Relaxed structures: I4/mmm Sr4P2O(101) on Pnma SnSe(100)

2 cells of Sr4P2O(101) on 4 of SnSe(100), with [010] along [001]; the film is strained by −1.2% and −3.9% in the plane and +1.1% along its normal. The learned potential PET-MAD placed the film on the substrate, for up to three pairs of terminations. DFT then relaxed up to 6 Å on each side of the interface, with the rest of the substrate held and the rest of the film rigid, and the same atoms of each slab alone.

The interface (10 O, 20 P, 32 Se, 32 Sn and 40 Sr atoms), relaxed in r2SCAN+rVV10:
134
Lattice="0 4.6081 0 -16.4488 0 0 0 0 60.48" pbc="T T F"
Sn -13.381 4.126 7.892
Sn -9.268 4.126 7.892
Sn -5.156 4.126 7.892
Sn -1.044 4.126 7.892
Se -15.437 2.27 8.197
Se -11.324 2.27 8.197
Se -7.212 2.27 8.197
Se -3.1 2.27 8.197
Se -13.382 4.575 10.595
Se -9.27 4.575 10.595
Se -5.158 4.575 10.595
Se -1.046 4.575 10.595
Sn -15.439 1.81 10.897
Sn -11.327 1.81 10.897
Sn -7.215 1.81 10.897
Sn -3.103 1.81 10.897
Sn -13.365 2.869 13.656
Sn -9.252 2.869 13.656
Sn -5.14 2.869 13.656
Sn -1.028 2.869 13.656
Se -15.421 0.089 13.992
Se -11.309 0.089 13.992
Se -7.196 0.089 13.992
Se -3.084 0.089 13.992
Se -13.365 2.393 16.381
Se -9.252 2.393 16.381
Se -5.14 2.393 16.381
Se -1.028 2.393 16.381
Sn -15.421 0.565 16.717
Sn -11.309 0.565 16.717
Sn -7.196 0.565 16.717
Sn -3.084 0.565 16.717
Sn -13.365 4.043 19.399
Sn -9.252 4.043 19.399
Sn -5.14 4.043 19.399
Sn -1.028 4.043 19.399
Se -15.421 2.216 19.735
Se -11.309 2.216 19.735
Se -7.196 2.216 19.735
Se -3.084 2.216 19.735
Se -13.365 4.519 22.124
Se -9.252 4.519 22.124
Se -5.14 4.519 22.124
Se -1.028 4.519 22.124
Sn -15.421 1.739 22.46
Sn -11.309 1.739 22.46
Sn -7.196 1.739 22.46
Sn -3.084 1.739 22.46
Sn -0.912 3.064 24.865
Sn -5.253 2.956 25.185
Sn -13.443 3.069 25.159
Sn -9.162 3.1 25.262
Se -11.307 0.288 25.443
Se -7.175 0.27 25.398
Se -3.052 0.111 25.487
Se -15.473 0.218 25.45
Se -13.457 2.472 27.864
Se -5.239 2.678 27.948
Sn -11.229 0.751 28.052
Sn -2.876 4.375 28.106
Se -1.115 2.33 28.246
Se -9.362 2.715 28.159
Sn -7.135 0.873 28.727
Sn -15.424 4.163 28.779
Sr -3.979 1.695 30.574
Sr -12.222 3.442 30.558
P -6.775 1.344 31.297
Sr -0.577 1.492 31.301
Sr -8.793 3.623 31.263
P -15.003 3.758 31.325
P -11.048 1.238 32.257
P -2.823 3.89 32.288
Sr -13.941 1.377 33.31
Sr -5.722 3.744 33.3
O -0.041 1.449 33.769
O -8.277 3.668 33.755
Sr -8.469 1.367 33.861
Sr -0.249 3.749 33.884
Sr -2.781 1.455 34.685
Sr -10.995 3.669 34.674
P -5.64 1.406 35.634
P -13.857 3.709 35.635
Sr -15.948 1.402 36.182
Sr -7.724 3.706 36.182
P -9.783 1.427 36.796
P -1.558 3.731 36.796
Sr -12.629 1.401 37.695
Sr -4.404 3.705 37.695
O -15.264 1.402 38.504
Sr -7.042 1.402 38.504
Sr -15.266 3.706 38.504
O -7.04 3.706 38.504
Sr -1.454 1.403 39.314
Sr -9.679 3.707 39.314
P -4.299 1.378 40.213
P -12.523 3.682 40.213
Sr -14.584 1.402 40.825
Sr -6.359 3.706 40.825
P -8.419 1.427 41.439
P -0.194 3.731 41.439
Sr -11.264 1.401 42.339
Sr -3.04 3.705 42.339
O -13.9 1.402 43.147
Sr -5.678 1.402 43.147
Sr -13.902 3.706 43.147
O -5.676 3.706 43.147
Sr -0.09 1.403 43.957
Sr -8.314 3.707 43.957
P -2.934 1.378 44.856
P -11.159 3.682 44.856
Sr -13.219 1.402 45.469
Sr -4.995 3.706 45.469
P -7.054 1.427 46.083
P -15.279 3.731 46.083
Sr -9.9 1.401 46.982
Sr -1.676 3.705 46.982
O -12.457 1.401 47.771
Sr -4.282 1.402 47.783
Sr -12.506 3.706 47.783
O -4.232 3.705 47.771
Sr -15.173 1.403 48.52
Sr -6.949 3.707 48.52
P -1.602 1.399 49.503
P -9.826 3.703 49.503
Sr -12.034 1.404 50.199
Sr -3.809 3.708 50.199
P -5.769 1.406 50.533
P -13.993 3.71 50.533
Sr -8.706 1.395 51.23
Sr -0.482 3.699 51.23
O -10.841 1.4 52.365
O -2.616 3.704 52.365
Sr -3.333 1.402 52.571
Sr -11.557 3.706 52.571

The strained slab of I4/mmm Sr4P2O(101) alone (10 O, 20 P and 40 Sr atoms), relaxed in r2SCAN+rVV10:
70
Lattice="0 4.6081 0 -16.4488 0 0 0 0 35.84" pbc="T T F"
Sr -4.085 1.408 6.959
Sr -12.309 3.71 6.96
Sr -0.452 1.411 7.648
Sr -8.678 3.716 7.65
P -6.759 1.412 7.706
P -14.984 3.714 7.706
P -11.024 1.407 8.444
P -2.799 3.712 8.441
Sr -13.919 1.409 9.629
Sr -5.693 3.714 9.627
O -0.187 1.41 10.132
O -8.414 3.715 10.131
Sr -8.4 1.411 10.202
Sr -0.18 3.714 10.198
Sr -2.731 1.412 10.997
Sr -10.955 3.717 10.994
P -5.62 1.409 11.987
P -13.845 3.713 11.987
Sr -15.957 1.406 12.519
Sr -7.732 3.71 12.519
P -9.791 1.431 13.133
P -1.567 3.735 13.133
Sr -12.637 1.405 14.032
Sr -4.413 3.709 14.032
O -15.273 1.406 14.841
Sr -7.051 1.406 14.841
Sr -15.275 3.71 14.841
O -7.049 3.71 14.841
Sr -1.463 1.407 15.651
Sr -9.687 3.711 15.651
P -4.307 1.382 16.55
P -12.532 3.687 16.55
Sr -14.592 1.406 17.163
Sr -6.368 3.71 17.163
P -8.427 1.431 17.776
P -0.203 3.735 17.776
Sr -11.273 1.405 18.676
Sr -3.048 3.709 18.676
O -13.909 1.406 19.484
Sr -5.686 1.406 19.484
Sr -13.911 3.71 19.484
O -5.684 3.71 19.484
Sr -0.099 1.407 20.294
Sr -8.323 3.711 20.294
P -2.943 1.382 21.193
P -11.168 3.687 21.193
Sr -13.228 1.406 21.806
Sr -5.003 3.71 21.806
P -7.063 1.431 22.42
P -15.287 3.735 22.42
Sr -9.909 1.405 23.319
Sr -1.684 3.709 23.319
O -12.465 1.405 24.108
Sr -4.291 1.406 24.12
Sr -12.515 3.71 24.12
O -4.241 3.709 24.108
Sr -15.182 1.407 24.857
Sr -6.957 3.711 24.857
P -1.611 1.403 25.84
P -9.835 3.707 25.84
Sr -12.042 1.408 26.536
Sr -3.818 3.712 26.536
P -5.777 1.411 26.87
P -14.002 3.715 26.87
Sr -8.715 1.399 27.567
Sr -0.49 3.704 27.567
O -10.849 1.404 28.702
O -2.625 3.708 28.702
Sr -3.342 1.406 28.908
Sr -11.566 3.71 28.908

The interface (10 O, 20 P, 32 Se, 32 Sn and 40 Sr atoms), relaxed in r2SCAN+rVV10:
134
Lattice="0 4.6081 0 -16.4488 0 0 0 0 60.48" pbc="T T F"
Sn -13.381 4.126 7.815
Sn -9.268 4.126 7.815
Sn -5.156 4.126 7.815
Sn -1.044 4.126 7.815
Se -15.437 2.27 8.12
Se -11.324 2.27 8.12
Se -7.212 2.27 8.12
Se -3.1 2.27 8.12
Se -13.382 4.575 10.517
Se -9.27 4.575 10.517
Se -5.158 4.575 10.517
Se -1.046 4.575 10.517
Sn -15.439 1.81 10.82
Sn -11.327 1.81 10.82
Sn -7.215 1.81 10.82
Sn -3.103 1.81 10.82
Sn -13.365 2.869 13.579
Sn -9.252 2.869 13.579
Sn -5.14 2.869 13.579
Sn -1.028 2.869 13.579
Se -15.421 0.089 13.915
Se -11.309 0.089 13.915
Se -7.196 0.089 13.915
Se -3.084 0.089 13.915
Se -13.365 2.393 16.304
Se -9.252 2.393 16.304
Se -5.14 2.393 16.304
Se -1.028 2.393 16.304
Sn -15.421 0.565 16.639
Sn -11.309 0.565 16.639
Sn -7.196 0.565 16.639
Sn -3.084 0.565 16.639
Sn -13.365 4.043 19.322
Sn -9.252 4.043 19.322
Sn -5.14 4.043 19.322
Sn -1.028 4.043 19.322
Se -15.421 2.216 19.658
Se -11.309 2.216 19.658
Se -7.196 2.216 19.658
Se -3.084 2.216 19.658
Se -13.365 4.519 22.047
Se -9.252 4.519 22.047
Se -5.14 4.519 22.047
Se -1.028 4.519 22.047
Sn -15.421 1.739 22.382
Sn -11.309 1.739 22.382
Sn -7.196 1.739 22.382
Sn -3.084 1.739 22.382
Sn -13.372 2.967 25.01
Sn -5.178 3.047 25.004
Sn -9.162 2.985 25.236
Se -15.417 0.112 25.305
Se -7.186 0.232 25.325
Sn -0.963 2.879 25.288
Se -11.258 0.184 25.479
Se -3.021 0.161 25.499
Se -13.273 2.481 27.768
Se -5.057 2.503 27.76
Se -9.316 2.55 28.147
Sn -11.31 0.434 28.164
Sn -3.125 0.473 28.17
Se -1.062 2.456 28.204
Sn -7.199 0.905 28.384
Sn -15.393 4.188 28.365
O -6.83 1.345 30.514
Sr -5.837 3.592 30.516
O -15.069 3.867 30.502
Sr -14.133 1.597 30.564
Sr -9.134 1.464 31.611
Sr -0.937 3.75 31.58
P -11.966 1.499 32.642
P -3.74 3.701 32.645
Sr -5.857 1.367 32.926
Sr -14.074 3.833 32.933
P -16.159 1.504 33.396
P -7.937 3.705 33.427
Sr -2.533 1.428 34.481
Sr -10.757 3.776 34.486
O -5.458 1.424 35.308
Sr -13.443 1.479 35.316
Sr -5.222 3.727 35.314
O -13.687 3.783 35.309
Sr -7.893 1.452 36.091
Sr -16.117 3.756 36.091
P -10.737 1.427 36.99
P -2.513 3.732 36.99
Sr -4.573 1.451 37.603
Sr -12.798 3.755 37.603
P -14.857 1.476 38.217
P -6.633 3.78 38.217
Sr -1.254 1.45 39.116
Sr -9.478 3.754 39.116
Sr -12.116 1.451 39.924
O -3.89 1.451 39.924
O -12.114 3.755 39.924
Sr -3.892 3.755 39.924
Sr -6.529 1.452 40.734
Sr -14.753 3.756 40.734
P -9.373 1.427 41.633
P -1.149 3.732 41.633
Sr -3.209 1.451 42.246
Sr -11.434 3.755 42.246
P -13.493 1.476 42.86
P -5.269 3.78 42.86
Sr -16.338 1.45 43.759
Sr -8.114 3.754 43.759
Sr -10.752 1.451 44.567
O -2.526 1.451 44.567
O -10.75 3.755 44.567
Sr -2.527 3.755 44.567
Sr -5.164 1.452 45.378
Sr -13.389 3.756 45.378
P -8.009 1.427 46.277
P -16.233 3.732 46.277
Sr -1.845 1.451 46.889
Sr -10.069 3.755 46.889
P -12.129 1.476 47.503
P -3.904 3.78 47.503
Sr -15.059 1.45 48.451
Sr -6.835 3.755 48.451
Sr -9.394 1.452 49.219
Sr -1.17 3.756 49.219
O -1.085 1.451 49.273
O -9.31 3.755 49.273
Sr -3.872 1.455 49.819
Sr -12.096 3.759 49.819
P -6.743 1.448 50.991
P -14.967 3.752 50.991
P -11.01 1.456 51.728
P -2.786 3.76 51.728
Sr -0.854 1.456 51.797
Sr -9.078 3.76 51.797
Sr -13.677 1.448 52.507
Sr -5.452 3.752 52.507

The strained slab of I4/mmm Sr4P2O(101) alone (10 O, 20 P and 40 Sr atoms), relaxed in r2SCAN+rVV10:
70
Lattice="0 4.6081 0 -16.4488 0 0 0 0 35.84" pbc="T T F"
Sr -14.458 1.428 6.951
Sr -6.233 3.732 6.951
O -6.964 1.429 7.09
O -15.189 3.732 7.091
Sr -9.075 1.427 8.3
Sr -0.85 3.732 8.301
P -12.009 1.43 8.939
P -3.785 3.733 8.939
Sr -5.731 1.429 9.284
Sr -13.956 3.733 9.285
P -16.15 1.429 9.997
P -7.925 3.732 9.996
Sr -2.602 1.428 10.978
Sr -10.826 3.732 10.977
Sr -13.481 1.43 11.702
O -5.261 1.43 11.697
O -13.486 3.734 11.697
Sr -5.258 3.734 11.701
Sr -7.865 1.432 12.511
Sr -16.089 3.736 12.511
P -10.709 1.408 13.41
P -2.485 3.712 13.41
Sr -4.545 1.431 14.023
Sr -12.77 3.735 14.023
P -14.829 1.456 14.636
P -6.605 3.76 14.636
Sr -1.226 1.431 15.536
Sr -9.45 3.735 15.536
Sr -12.088 1.431 16.344
O -3.862 1.431 16.344
O -12.086 3.735 16.344
Sr -3.864 3.735 16.344
Sr -6.5 1.432 17.154
Sr -14.725 3.736 17.154
P -9.345 1.408 18.053
P -1.121 3.712 18.053
Sr -3.181 1.431 18.666
Sr -11.405 3.735 18.666
P -13.465 1.456 19.28
P -5.24 3.76 19.28
Sr -16.31 1.431 20.179
Sr -8.086 3.735 20.179
Sr -10.724 1.431 20.987
O -2.498 1.431 20.987
O -10.722 3.735 20.987
Sr -2.499 3.735 20.987
Sr -5.136 1.432 21.797
Sr -13.361 3.736 21.797
P -7.981 1.408 22.696
P -16.205 3.712 22.696
Sr -1.817 1.431 23.309
Sr -10.041 3.735 23.309
P -12.101 1.456 23.923
P -3.876 3.76 23.923
Sr -15.031 1.431 24.871
Sr -6.807 3.735 24.871
Sr -9.366 1.433 25.639
Sr -1.142 3.736 25.639
O -1.057 1.432 25.693
O -9.281 3.736 25.693
Sr -3.844 1.435 26.238
Sr -12.068 3.739 26.238
P -6.715 1.429 27.411
P -14.939 3.733 27.411
P -10.982 1.437 28.148
P -2.757 3.741 28.148
Sr -0.826 1.436 28.217
Sr -9.05 3.74 28.217
Sr -13.649 1.429 28.927
Sr -5.424 3.733 28.927
